Relaxed crystal structures

GdRuSi (P4/nmm), relaxed in r2SCAN:
{"group": "P4/nmm", "origin": 2, "cell": {"a": 4.185, "c": 6.719}, "sites": [["Gd", "2c", 0.25, 0.25, 0.3225], ["Ru", "2a", 0.75, 0.25, 0], ["Si", "2c", 0.25, 0.25, 0.8212]]}

YRuGe (P-62m), relaxed in r2SCAN:
{"group": "P-62m", "cell": {"a": 7.217, "c": 3.658}, "sites": [["Y", "3g", 0.6008, 0, 0.5], ["Ru", "3f", 0.2421, 0, 0], ["Ge", "2c", "1/3", "2/3", 0], ["Ge", "1b", 0, 0, 0.5]]}

ScRuSn (P-62m), relaxed in r2SCAN:
{"group": "P-62m", "cell": {"a": 7.327, "c": 3.632}, "sites": [["Sc", "3g", 0.6031, 0, 0.5], ["Ru", "3f", 0.2585, 0, 0], ["Sn", "2c", "1/3", "2/3", 0], ["Sn", "1b", 0, 0, 0.5]]}
